Relaxed surfaces of Ba5Ru2O10 (P63/mmc)

Miller indices refer to the conventional cell with roughly a = 6.0 Å, c = 18.0 Å. A slab's termination, or an adsorbate's site, needn't be the most stable one. Unless it was free, the lattice is the bulk crystal's, which may come from another functional.

A (10-11) slab (40 Ba, 80 O and 16 Ru atoms), relaxed in r2SCAN with the first 42 atoms held:
136
Lattice="11.9354 0 0 2.9883 18.6235 0 0 0 25.7349" pbc="T T F"
Ba 2.979 0.893 11.057
Ba 8.947 0.893 11.057
Ru 2.983 13.73 11.179
Ru 8.951 13.73 11.179
Ba 5.966 7.904 11.29
Ba 11.934 7.904 11.29
Ba 2.981 16.977 12.116
Ba 8.949 16.977 12.116
Ba 2.979 4.83 12.194
Ba 8.947 4.83 12.194
O 5.964 5.191 12.167
O 11.931 5.191 12.167
O 4.365 14.488 12.229
O 7.567 14.485 12.228
O 10.332 14.488 12.229
O 13.535 14.485 12.228
O 2.984 11.992 12.251
O 8.951 11.992 12.251
Ba 5.966 11.934 12.454
Ba 11.933 11.934 12.454
O 2.979 7.158 12.867
O 8.947 7.158 12.867
Ba 5.961 2.383 13.281
Ba 11.928 2.383 13.281
O 2.975 2.324 13.483
O 8.943 2.324 13.483
Ba 2.98 9.487 13.54
Ba 8.947 9.487 13.54
O 4.583 18.452 13.506
O 7.348 18.455 13.507
O 10.55 18.452 13.506
O 13.315 18.455 13.507
O 5.963 9.126 13.568
O 11.931 9.126 13.568
Ba 5.966 15.963 13.619
Ba 11.934 15.963 13.619
Ba 5.96 6.413 14.445
Ba 11.928 6.413 14.445
Ru 2.976 0.587 14.556
Ru 8.943 0.587 14.556
Ba 2.98 13.424 14.678
Ba 8.947 13.424 14.678
O 7.441 1.439 8.548
O 10.429 1.377 8.543
O 5.896 3.83 8.527
O 2.989 10.57 8.549
O 8.944 10.562 8.548
O 1.328 1.156 8.622
O 4.605 1.25 8.63
Ba 2.956 3.553 8.618
Ba 8.965 3.645 8.582
O 11.989 3.711 8.565
Ba 14.255 17.674 8.605
Ba 9.561 17.758 8.649
Ba 11.935 10.791 8.705
O 11.947 8.442 8.766
Ba 5.975 11.057 8.855
Ba 2.605 7.903 9.191
Ba 9.318 7.92 9.2
Ru 11.901 2.005 9.544
Ru 5.977 2.118 9.537
O 11.903 17.203 9.636
O 7.349 5.988 9.82
O 1.471 5.73 9.912
O 10.503 5.77 9.891
O 4.537 5.965 9.851
Ba 11.912 14.718 9.949
Ba 5.963 14.985 9.993
O 2.919 15.239 9.978
O 8.99 15.217 9.959
O 7.565 12.65 10.083
O 10.306 12.607 10.097
O 13.568 12.621 10.101
O 4.364 12.67 10.083
Ru 11.935 4.635 10.346
Ru 5.955 4.787 10.279
Ru 2.996 11.128 10.333
Ru 8.939 11.126 10.333
O 1.303 3.032 10.748
O 10.58 3.104 10.722
O 4.639 3.175 10.69
O 7.311 3.237 10.654
O 4.449 9.935 10.701
O 7.49 9.922 10.7
O 11.73 0.447 10.755
O 6.119 0.61 10.79
O 1.652 9.918 10.857
O 10.286 9.913 10.856
O 5.84 16.983 11.186
O 9.073 15.958 14.549
O 1.641 4.404 14.878
O 10.274 4.398 14.877
O 5.807 13.707 14.945
O 4.436 4.395 15.035
O 7.477 4.382 15.034
O 7.287 11.142 15.044
O 13.282 11.213 15.012
O 10.624 11.285 14.987
O 12.132 13.87 14.98
O 4.616 11.08 15.081
Ru 2.987 3.19 15.401
Ru 8.931 3.189 15.402
Ru 11.927 9.682 15.389
Ru 5.971 9.53 15.456
O 1.621 1.71 15.638
O 10.294 1.696 15.634
O 7.563 1.647 15.652
O 4.362 1.667 15.652
Ba 8.951 17.955 15.743
O 1.424 8.548 15.843
O 10.455 8.586 15.823
O 5.924 17.723 15.776
O 11.996 17.701 15.757
Ba 3.003 18.222 15.786
O 4.577 8.329 15.915
O 7.39 8.352 15.884
O 3.012 15.737 16.098
Ru 5.95 12.199 16.198
Ru 11.96 12.312 16.191
Ba 2.609 6.397 16.535
Ba 9.322 6.414 16.544
Ba 5.952 3.26 16.88
Ba 11.927 3.526 17.03
O 11.915 5.874 16.968
Ba 8.971 10.763 17.117
O 7.322 13.067 17.105
O 10.598 13.161 17.113
Ba 5.353 15.183 17.086
Ba 12.595 15.267 17.13
O 8.938 3.747 17.185
O 2.982 3.755 17.187
O 6.03 10.487 17.207
O 11.873 10.606 17.169
Ba 2.961 10.672 17.152
O 4.486 12.877 17.187
O 13.432 12.94 17.192

A (10-11) slab with CO added as an adsorbate (40 Ba, 1 C, 81 O and 16 Ru atoms), relaxed in r2SCAN with the first 69 atoms held:
138
Lattice="11.9354 0 0 2.9883 18.6235 0 0 0 25.7349" pbc="T T F"
O 7.441 1.439 7.298
O 10.429 1.377 7.293
Ba 8.965 3.645 7.332
O 11.989 3.711 7.315
O 5.896 3.83 7.277
O 2.989 10.57 7.299
O 8.944 10.562 7.298
O 1.328 1.156 7.372
O 4.605 1.25 7.38
Ba 2.956 3.553 7.368
Ba 14.255 17.674 7.355
Ba 9.561 17.758 7.399
O 11.947 8.442 7.516
Ba 11.935 10.791 7.455
Ba 5.975 11.057 7.605
Ba 2.605 7.903 7.941
Ba 9.318 7.92 7.95
Ru 11.901 2.005 8.294
Ru 5.977 2.118 8.287
O 11.903 17.203 8.386
O 10.503 5.77 8.641
O 4.537 5.965 8.601
O 7.349 5.988 8.57
O 1.471 5.73 8.662
Ba 11.912 14.718 8.699
Ba 5.963 14.985 8.743
O 2.919 15.239 8.728
O 8.99 15.217 8.709
O 7.565 12.65 8.833
O 10.306 12.607 8.847
O 4.364 12.67 8.833
O 13.568 12.621 8.851
Ru 5.955 4.787 9.029
Ru 11.935 4.635 9.096
Ru 2.996 11.128 9.083
Ru 8.939 11.126 9.083
O 4.639 3.175 9.44
O 7.311 3.237 9.404
O 11.73 0.447 9.505
O 6.119 0.61 9.54
O 1.303 3.032 9.498
O 10.58 3.104 9.472
O 4.449 9.935 9.451
O 7.49 9.922 9.45
O 1.652 9.918 9.607
O 10.286 9.913 9.606
Ba 2.979 0.893 9.807
Ba 8.947 0.893 9.807
Ru 2.983 13.73 9.929
Ru 8.951 13.73 9.929
O 5.84 16.983 9.936
Ba 5.966 7.904 10.04
Ba 11.934 7.904 10.04
Ba 2.979 4.83 10.944
Ba 8.947 4.83 10.944
O 5.964 5.191 10.917
O 11.931 5.191 10.917
Ba 2.981 16.977 10.866
Ba 8.949 16.977 10.866
O 2.984 11.992 11.001
O 8.951 11.992 11.001
O 4.365 14.488 10.979
O 7.567 14.485 10.978
O 10.332 14.488 10.979
O 13.535 14.485 10.978
Ba 5.966 11.934 11.204
Ba 11.933 11.934 11.204
O 2.979 7.158 11.617
O 8.947 7.158 11.617
Ba 5.975 2.439 11.902
Ba 11.926 2.486 11.984
O 11.925 9.299 12.232
O 8.961 2.343 12.297
O 2.997 2.389 12.327
O 5.964 9.096 12.341
Ba 2.991 9.464 12.273
Ba 8.933 9.472 12.273
O 13.308 18.417 12.346
O 10.577 18.542 12.274
O 7.373 18.608 12.33
Ba 6.074 16.072 12.387
O 4.539 18.546 12.388
Ba 11.735 15.98 12.569
Ba 11.926 6.564 13.098
Ba 5.963 6.49 13.151
O 9.041 16.055 13.293
Ru 8.945 0.622 13.397
Ru 2.986 0.669 13.415
Ba 3 13.428 13.461
Ba 8.887 13.556 13.495
O 1.605 4.486 13.683
O 10.339 4.458 13.679
O 5.836 13.773 13.703
O 4.425 4.495 13.829
O 7.514 4.458 13.763
O 4.622 11.113 13.815
O 7.284 11.172 13.792
O 13.282 11.275 13.784
O 10.615 11.36 13.754
O 12.144 13.939 13.861
Ru 11.923 9.752 14.093
Ru 2.982 3.295 14.211
Ru 8.952 3.264 14.172
Ru 5.969 9.576 14.218
O 7.576 1.725 14.446
O 10.309 1.745 14.455
O 1.622 1.785 14.487
O 4.349 1.758 14.5
O 1.415 8.577 14.47
O 10.471 8.597 14.453
Ba 8.945 18.095 14.531
O 5.976 17.775 14.592
O 11.928 17.756 14.612
Ba 3.003 18.25 14.558
O 4.574 8.375 14.681
O 7.383 8.392 14.655
Ru 5.951 12.241 14.94
Ru 11.947 12.343 14.993
O 3.037 15.762 14.98
Ba 2.701 6.526 15.379
Ba 9.196 6.545 15.367
Ba 5.985 3.36 15.635
Ba 11.923 3.506 15.737
O 11.966 6.07 15.704
O 8.947 3.83 15.947
O 11.86 10.595 15.895
Ba 2.939 10.676 15.93
Ba 8.995 10.79 15.891
O 4.478 12.909 15.917
O 7.322 13.102 15.857
O 10.572 13.15 15.926
Ba 5.37 15.219 15.886
O 2.945 3.864 15.982
O 6.018 10.533 15.953
O 13.42 12.918 16.033
Ba 12.711 15.262 16.036
C 12.065 6.717 16.905
O 10.965 6.932 17.464

A (10-11) slab with CO added as an adsorbate (40 Ba, 1 C, 81 O and 16 Ru atoms), relaxed in r2SCAN with the first 69 atoms held:
138
Lattice="11.9354 0 0 2.9883 18.6235 0 0 0 25.7349" pbc="T T F"
O 7.441 1.439 7.298
O 10.429 1.377 7.293
Ba 8.965 3.645 7.332
O 11.989 3.711 7.315
O 5.896 3.83 7.277
O 2.989 10.57 7.299
O 8.944 10.562 7.298
O 1.328 1.156 7.372
O 4.605 1.25 7.38
Ba 2.956 3.553 7.368
Ba 14.255 17.674 7.355
Ba 9.561 17.758 7.399
O 11.947 8.442 7.516
Ba 11.935 10.791 7.455
Ba 5.975 11.057 7.605
Ba 2.605 7.903 7.941
Ba 9.318 7.92 7.95
Ru 11.901 2.005 8.294
Ru 5.977 2.118 8.287
O 11.903 17.203 8.386
O 10.503 5.77 8.641
O 4.537 5.965 8.601
O 7.349 5.988 8.57
O 1.471 5.73 8.662
Ba 11.912 14.718 8.699
Ba 5.963 14.985 8.743
O 2.919 15.239 8.728
O 8.99 15.217 8.709
O 7.565 12.65 8.833
O 10.306 12.607 8.847
O 4.364 12.67 8.833
O 13.568 12.621 8.851
Ru 5.955 4.787 9.029
Ru 11.935 4.635 9.096
Ru 2.996 11.128 9.083
Ru 8.939 11.126 9.083
O 4.639 3.175 9.44
O 7.311 3.237 9.404
O 11.73 0.447 9.505
O 6.119 0.61 9.54
O 1.303 3.032 9.498
O 10.58 3.104 9.472
O 4.449 9.935 9.451
O 7.49 9.922 9.45
O 1.652 9.918 9.607
O 10.286 9.913 9.606
Ba 2.979 0.893 9.807
Ba 8.947 0.893 9.807
Ru 2.983 13.73 9.929
Ru 8.951 13.73 9.929
O 5.84 16.983 9.936
Ba 5.966 7.904 10.04
Ba 11.934 7.904 10.04
Ba 2.979 4.83 10.944
Ba 8.947 4.83 10.944
O 5.964 5.191 10.917
O 11.931 5.191 10.917
Ba 2.981 16.977 10.866
Ba 8.949 16.977 10.866
O 2.984 11.992 11.001
O 8.951 11.992 11.001
O 4.365 14.488 10.979
O 7.567 14.485 10.978
O 10.332 14.488 10.979
O 13.535 14.485 10.978
Ba 5.966 11.934 11.204
Ba 11.933 11.934 11.204
O 2.979 7.158 11.617
O 8.947 7.158 11.617
Ba 5.97 2.446 11.9
Ba 11.928 2.506 11.992
O 2.996 2.349 12.299
O 8.934 2.305 12.274
O 11.929 9.321 12.252
Ba 2.978 9.469 12.269
Ba 8.941 9.476 12.265
O 13.298 18.39 12.349
O 10.57 18.511 12.279
O 7.373 18.581 12.328
O 5.965 9.092 12.353
Ba 6.073 16.076 12.38
O 4.538 18.514 12.4
Ba 11.734 15.983 12.567
Ba 11.92 6.566 13.111
Ba 5.965 6.478 13.161
O 9.037 16.05 13.296
Ru 2.988 0.649 13.412
Ru 8.937 0.6 13.396
Ba 2.997 13.451 13.452
Ba 8.886 13.572 13.484
O 10.295 4.425 13.57
O 1.626 4.457 13.597
O 7.504 4.425 13.695
O 4.417 4.464 13.734
O 5.835 13.771 13.688
O 4.623 11.117 13.807
O 7.279 11.172 13.784
O 13.289 11.304 13.803
O 10.62 11.393 13.76
O 12.158 13.958 13.886
Ru 8.937 3.236 14.131
Ru 11.919 9.785 14.111
Ru 2.986 3.269 14.164
Ru 5.97 9.588 14.218
O 7.569 1.711 14.445
O 10.293 1.736 14.425
O 1.636 1.775 14.468
O 4.355 1.751 14.482
O 1.414 8.62 14.509
O 10.45 8.657 14.477
Ba 8.94 18.097 14.535
O 11.928 17.742 14.624
O 5.986 17.762 14.605
Ba 3.002 18.28 14.571
O 4.579 8.381 14.711
O 7.372 8.397 14.687
Ru 5.947 12.256 14.933
Ru 11.95 12.368 15.016
O 3.046 15.775 14.985
Ba 2.585 6.449 15.258
Ba 9.328 6.454 15.251
Ba 5.97 3.425 15.603
O 11.896 5.978 15.624
Ba 11.918 3.611 15.742
O 7.32 13.115 15.848
O 2.975 3.886 15.932
O 8.94 3.851 15.9
O 11.85 10.613 15.925
Ba 2.955 10.703 15.91
Ba 8.984 10.822 15.865
O 4.478 12.927 15.905
O 10.568 13.17 15.941
Ba 5.377 15.251 15.867
O 6.013 10.551 15.951
Ba 12.722 15.299 16.035
O 13.413 12.935 16.067
C 5.958 6.938 16.283
O 5.945 7.481 17.285

A (10-11) slab (40 Ba, 80 O and 16 Ru atoms), relaxed in r2SCAN with the first 69 atoms held:
136
Lattice="11.9354 0 0 2.9883 18.6235 0 0 0 25.7349" pbc="T T F"
O 7.441 1.439 7.298
O 10.429 1.377 7.293
Ba 8.965 3.645 7.332
O 11.989 3.711 7.315
O 5.896 3.83 7.277
O 2.989 10.57 7.299
O 8.944 10.562 7.298
O 1.328 1.156 7.372
O 4.605 1.25 7.38
Ba 2.956 3.553 7.368
Ba 14.255 17.674 7.355
Ba 9.561 17.758 7.399
O 11.947 8.442 7.516
Ba 11.935 10.791 7.455
Ba 5.975 11.057 7.605
Ba 2.605 7.903 7.941
Ba 9.318 7.92 7.95
Ru 11.901 2.005 8.294
Ru 5.977 2.118 8.287
O 11.903 17.203 8.386
O 10.503 5.77 8.641
O 4.537 5.965 8.601
O 7.349 5.988 8.57
O 1.471 5.73 8.662
Ba 11.912 14.718 8.699
Ba 5.963 14.985 8.743
O 2.919 15.239 8.728
O 8.99 15.217 8.709
O 7.565 12.65 8.833
O 10.306 12.607 8.847
O 4.364 12.67 8.833
O 13.568 12.621 8.851
Ru 5.955 4.787 9.029
Ru 11.935 4.635 9.096
Ru 2.996 11.128 9.083
Ru 8.939 11.126 9.083
O 4.639 3.175 9.44
O 7.311 3.237 9.404
O 11.73 0.447 9.505
O 6.119 0.61 9.54
O 1.303 3.032 9.498
O 10.58 3.104 9.472
O 4.449 9.935 9.451
O 7.49 9.922 9.45
O 1.652 9.918 9.607
O 10.286 9.913 9.606
Ba 2.979 0.893 9.807
Ba 8.947 0.893 9.807
Ru 2.983 13.73 9.929
Ru 8.951 13.73 9.929
O 5.84 16.983 9.936
Ba 5.966 7.904 10.04
Ba 11.934 7.904 10.04
Ba 2.979 4.83 10.944
Ba 8.947 4.83 10.944
O 5.964 5.191 10.917
O 11.931 5.191 10.917
Ba 2.981 16.977 10.866
Ba 8.949 16.977 10.866
O 2.984 11.992 11.001
O 8.951 11.992 11.001
O 4.365 14.488 10.979
O 7.567 14.485 10.978
O 10.332 14.488 10.979
O 13.535 14.485 10.978
Ba 5.966 11.934 11.204
Ba 11.933 11.934 11.204
O 2.979 7.158 11.617
O 8.947 7.158 11.617
Ba 5.974 2.44 11.893
Ba 11.928 2.51 11.995
O 11.928 9.323 12.249
O 8.929 2.313 12.282
O 3.021 2.367 12.309
O 5.964 9.099 12.335
Ba 2.989 9.47 12.27
Ba 8.932 9.479 12.266
O 13.3 18.397 12.349
O 10.571 18.515 12.279
O 7.381 18.59 12.33
Ba 6.073 16.076 12.381
O 4.546 18.531 12.391
Ba 11.735 15.98 12.566
Ba 11.916 6.574 13.108
Ba 5.978 6.491 13.154
O 9.034 16.051 13.294
Ru 8.939 0.603 13.396
Ru 2.994 0.658 13.41
Ba 3 13.449 13.451
Ba 8.884 13.568 13.485
O 10.292 4.429 13.571
O 1.63 4.464 13.593
O 7.498 4.433 13.727
O 5.837 13.776 13.692
O 4.422 4.496 13.799
O 4.621 11.123 13.804
O 7.28 11.179 13.783
O 13.288 11.306 13.8
O 10.621 11.398 13.757
O 12.161 13.963 13.888
Ru 8.941 3.242 14.14
Ru 11.92 9.791 14.105
Ru 2.984 3.281 14.18
Ru 5.969 9.573 14.213
O 10.294 1.741 14.426
O 7.572 1.709 14.454
O 1.639 1.785 14.459
O 4.355 1.755 14.498
O 1.411 8.622 14.504
O 10.452 8.661 14.473
Ba 8.941 18.089 14.535
O 7.386 8.399 14.646
O 11.93 17.744 14.622
O 5.984 17.771 14.6
Ba 3.009 18.283 14.569
O 4.568 8.378 14.667
Ru 5.948 12.25 14.929
Ru 11.949 12.369 15.017
O 3.051 15.781 14.983
Ba 2.603 6.47 15.224
Ba 9.335 6.473 15.248
Ba 5.979 3.373 15.606
O 11.885 5.99 15.615
Ba 11.923 3.629 15.747
O 2.936 3.888 15.95
O 8.952 3.853 15.911
O 6.011 10.541 15.947
O 11.849 10.616 15.922
Ba 2.964 10.7 15.898
Ba 8.973 10.815 15.852
O 4.479 12.923 15.907
O 7.32 13.107 15.851
O 10.57 13.174 15.941
Ba 5.38 15.239 15.869
Ba 12.728 15.296 16.035
O 13.414 12.934 16.069

A (10-11) slab (40 Ba, 80 O and 16 Ru atoms), relaxed in HSE06+D4 with the first 69 atoms held:
136
Lattice="11.9354 0 0 2.9883 18.6235 0 0 0 25.7349" pbc="T T F"
O 7.441 1.439 7.298
O 10.429 1.377 7.293
Ba 8.965 3.645 7.332
O 11.989 3.711 7.315
O 5.896 3.83 7.277
O 2.989 10.57 7.299
O 8.944 10.562 7.298
O 1.328 1.156 7.372
O 4.605 1.25 7.38
Ba 2.956 3.553 7.368
Ba 14.255 17.674 7.355
Ba 9.561 17.758 7.399
O 11.947 8.442 7.516
Ba 11.935 10.791 7.455
Ba 5.975 11.057 7.605
Ba 2.605 7.903 7.941
Ba 9.318 7.92 7.95
Ru 11.901 2.005 8.294
Ru 5.977 2.118 8.287
O 11.903 17.203 8.386
O 10.503 5.77 8.641
O 4.537 5.965 8.601
O 7.349 5.988 8.57
O 1.471 5.73 8.662
Ba 11.912 14.718 8.699
Ba 5.963 14.985 8.743
O 2.919 15.239 8.728
O 8.99 15.217 8.709
O 7.565 12.65 8.833
O 10.306 12.607 8.847
O 4.364 12.67 8.833
O 13.568 12.621 8.851
Ru 5.955 4.787 9.029
Ru 11.935 4.635 9.096
Ru 2.996 11.128 9.083
Ru 8.939 11.126 9.083
O 4.639 3.175 9.44
O 7.311 3.237 9.404
O 11.73 0.447 9.505
O 6.119 0.61 9.54
O 1.303 3.032 9.498
O 10.58 3.104 9.472
O 4.449 9.935 9.451
O 7.49 9.922 9.45
O 1.652 9.918 9.607
O 10.286 9.913 9.606
Ba 2.979 0.893 9.807
Ba 8.947 0.893 9.807
Ru 2.983 13.73 9.929
Ru 8.951 13.73 9.929
O 5.84 16.983 9.936
Ba 5.966 7.904 10.04
Ba 11.934 7.904 10.04
Ba 2.979 4.83 10.944
Ba 8.947 4.83 10.944
O 5.964 5.191 10.917
O 11.931 5.191 10.917
Ba 2.981 16.977 10.866
Ba 8.949 16.977 10.866
O 2.984 11.992 11.001
O 8.951 11.992 11.001
O 4.365 14.488 10.979
O 7.567 14.485 10.978
O 10.332 14.488 10.979
O 13.535 14.485 10.978
Ba 5.966 11.934 11.204
Ba 11.933 11.934 11.204
O 2.979 7.158 11.617
O 8.947 7.158 11.617
Ba 5.981 2.441 11.848
Ba 11.927 2.518 11.957
O 8.939 2.277 12.242
O 11.937 9.322 12.217
Ba 2.99 9.456 12.239
Ba 8.933 9.464 12.234
O 10.593 18.491 12.249
O 3.04 2.355 12.279
O 5.97 9.06 12.312
Ba 6.07 16.077 12.343
O 13.303 18.368 12.333
O 7.382 18.587 12.305
O 4.562 18.533 12.362
Ba 11.723 15.963 12.56
Ba 5.994 6.468 13.132
Ba 11.919 6.568 13.068
O 9.04 16.043 13.273
Ru 8.948 0.576 13.354
Ru 3.002 0.651 13.366
Ba 3.005 13.421 13.395
Ba 8.873 13.57 13.447
O 1.646 4.448 13.531
O 10.28 4.403 13.506
O 7.497 4.38 13.642
O 5.834 13.74 13.631
O 4.635 11.094 13.749
O 7.27 11.155 13.728
O 10.648 11.398 13.703
O 4.42 4.484 13.766
O 13.284 11.296 13.763
O 12.198 13.957 13.865
Ru 8.942 3.225 14.075
Ru 2.989 3.279 14.131
Ru 11.925 9.782 14.055
Ru 5.972 9.547 14.166
O 7.591 1.691 14.39
O 10.284 1.727 14.37
O 1.658 1.782 14.399
O 4.342 1.755 14.45
O 10.463 8.67 14.416
O 1.401 8.626 14.453
O 5.996 17.787 14.54
Ba 8.945 18.088 14.474
Ba 3.027 18.295 14.518
O 4.589 8.366 14.619
O 7.377 8.392 14.6
O 11.926 17.752 14.573
Ru 5.949 12.224 14.86
O 3.08 15.788 14.926
Ru 11.955 12.363 14.968
Ba 2.61 6.465 15.117
Ba 9.359 6.472 15.17
Ba 5.997 3.339 15.519
O 11.876 5.977 15.523
Ba 11.93 3.63 15.657
O 8.939 3.85 15.816
O 11.843 10.613 15.849
Ba 2.967 10.703 15.831
Ba 8.987 10.809 15.773
O 4.491 12.899 15.825
O 7.306 13.077 15.767
Ba 5.376 15.198 15.79
O 2.912 3.886 15.873
O 6.01 10.531 15.875
O 10.576 13.145 15.867
O 13.402 12.907 16.029
Ba 12.805 15.269 15.98

A (10-11) slab with CO added as an adsorbate (40 Ba, 1 C, 81 O and 16 Ru atoms), relaxed in HSE06+D4 with the first 69 atoms held:
138
Lattice="11.9354 0 0 2.9883 18.6235 0 0 0 25.7349" pbc="T T F"
O 7.441 1.439 7.298
O 10.429 1.377 7.293
Ba 8.965 3.645 7.332
O 11.989 3.711 7.315
O 5.896 3.83 7.277
O 2.989 10.57 7.299
O 8.944 10.562 7.298
O 1.328 1.156 7.372
O 4.605 1.25 7.38
Ba 2.956 3.553 7.368
Ba 14.255 17.674 7.355
Ba 9.561 17.758 7.399
O 11.947 8.442 7.516
Ba 11.935 10.791 7.455
Ba 5.975 11.057 7.605
Ba 2.605 7.903 7.941
Ba 9.318 7.92 7.95
Ru 11.901 2.005 8.294
Ru 5.977 2.118 8.287
O 11.903 17.203 8.386
O 10.503 5.77 8.641
O 4.537 5.965 8.601
O 7.349 5.988 8.57
O 1.471 5.73 8.662
Ba 11.912 14.718 8.699
Ba 5.963 14.985 8.743
O 2.919 15.239 8.728
O 8.99 15.217 8.709
O 7.565 12.65 8.833
O 10.306 12.607 8.847
O 4.364 12.67 8.833
O 13.568 12.621 8.851
Ru 5.955 4.787 9.029
Ru 11.935 4.635 9.096
Ru 2.996 11.128 9.083
Ru 8.939 11.126 9.083
O 4.639 3.175 9.44
O 7.311 3.237 9.404
O 11.73 0.447 9.505
O 6.119 0.61 9.54
O 1.303 3.032 9.498
O 10.58 3.104 9.472
O 4.449 9.935 9.451
O 7.49 9.922 9.45
O 1.652 9.918 9.607
O 10.286 9.913 9.606
Ba 2.979 0.893 9.807
Ba 8.947 0.893 9.807
Ru 2.983 13.73 9.929
Ru 8.951 13.73 9.929
O 5.84 16.983 9.936
Ba 5.966 7.904 10.04
Ba 11.934 7.904 10.04
Ba 2.979 4.83 10.944
Ba 8.947 4.83 10.944
O 5.964 5.191 10.917
O 11.931 5.191 10.917
Ba 2.981 16.977 10.866
Ba 8.949 16.977 10.866
O 2.984 11.992 11.001
O 8.951 11.992 11.001
O 4.365 14.488 10.979
O 7.567 14.485 10.978
O 10.332 14.488 10.979
O 13.535 14.485 10.978
Ba 5.966 11.934 11.204
Ba 11.933 11.934 11.204
O 2.979 7.158 11.617
O 8.947 7.158 11.617
Ba 5.977 2.447 11.856
Ba 11.926 2.488 11.942
O 11.929 9.299 12.199
Ba 2.991 9.444 12.246
Ba 8.931 9.457 12.239
O 10.596 18.517 12.248
O 8.969 2.303 12.259
O 2.993 2.376 12.291
O 5.971 9.053 12.323
Ba 6.069 16.072 12.348
O 13.306 18.386 12.33
O 7.364 18.606 12.297
O 4.545 18.544 12.364
Ba 11.724 15.962 12.563
Ba 5.985 6.466 13.13
Ba 11.909 6.553 13.061
O 9.044 16.048 13.271
Ru 8.952 0.593 13.357
Ru 2.989 0.662 13.367
Ba 3.007 13.398 13.406
Ba 8.874 13.561 13.452
O 10.321 4.421 13.596
O 1.608 4.473 13.642
O 5.83 13.735 13.641
O 7.505 4.391 13.665
O 7.272 11.146 13.738
O 13.279 11.262 13.747
O 10.644 11.368 13.694
O 4.419 4.477 13.768
O 4.637 11.081 13.763
O 12.188 13.934 13.838
Ru 11.923 9.746 14.039
Ru 8.948 3.247 14.104
Ru 2.984 3.295 14.155
Ru 5.973 9.546 14.176
O 7.597 1.704 14.389
O 10.298 1.73 14.4
O 1.641 1.782 14.432
O 4.337 1.759 14.435
O 1.387 8.57 14.418
O 10.469 8.621 14.39
O 5.989 17.792 14.531
Ba 8.941 18.095 14.47
Ba 3.019 18.258 14.51
O 4.593 8.363 14.637
O 7.373 8.381 14.618
O 11.924 17.761 14.564
Ru 5.95 12.214 14.871
Ru 11.953 12.338 14.941
O 3.065 15.77 14.932
Ba 2.71 6.531 15.295
Ba 9.244 6.564 15.338
Ba 5.987 3.33 15.539
Ba 11.93 3.494 15.636
O 11.855 6.046 15.632
O 8.93 3.838 15.846
O 11.848 10.594 15.821
Ba 9.008 10.8 15.805
O 4.488 12.882 15.836
O 7.307 13.073 15.772
O 10.581 13.126 15.848
Ba 5.365 15.179 15.806
O 2.957 3.856 15.901
O 6.019 10.524 15.883
Ba 2.935 10.676 15.868
O 13.407 12.888 15.995
Ba 12.785 15.233 15.983
C 11.754 6.718 16.813
O 12.855 6.942 17.358
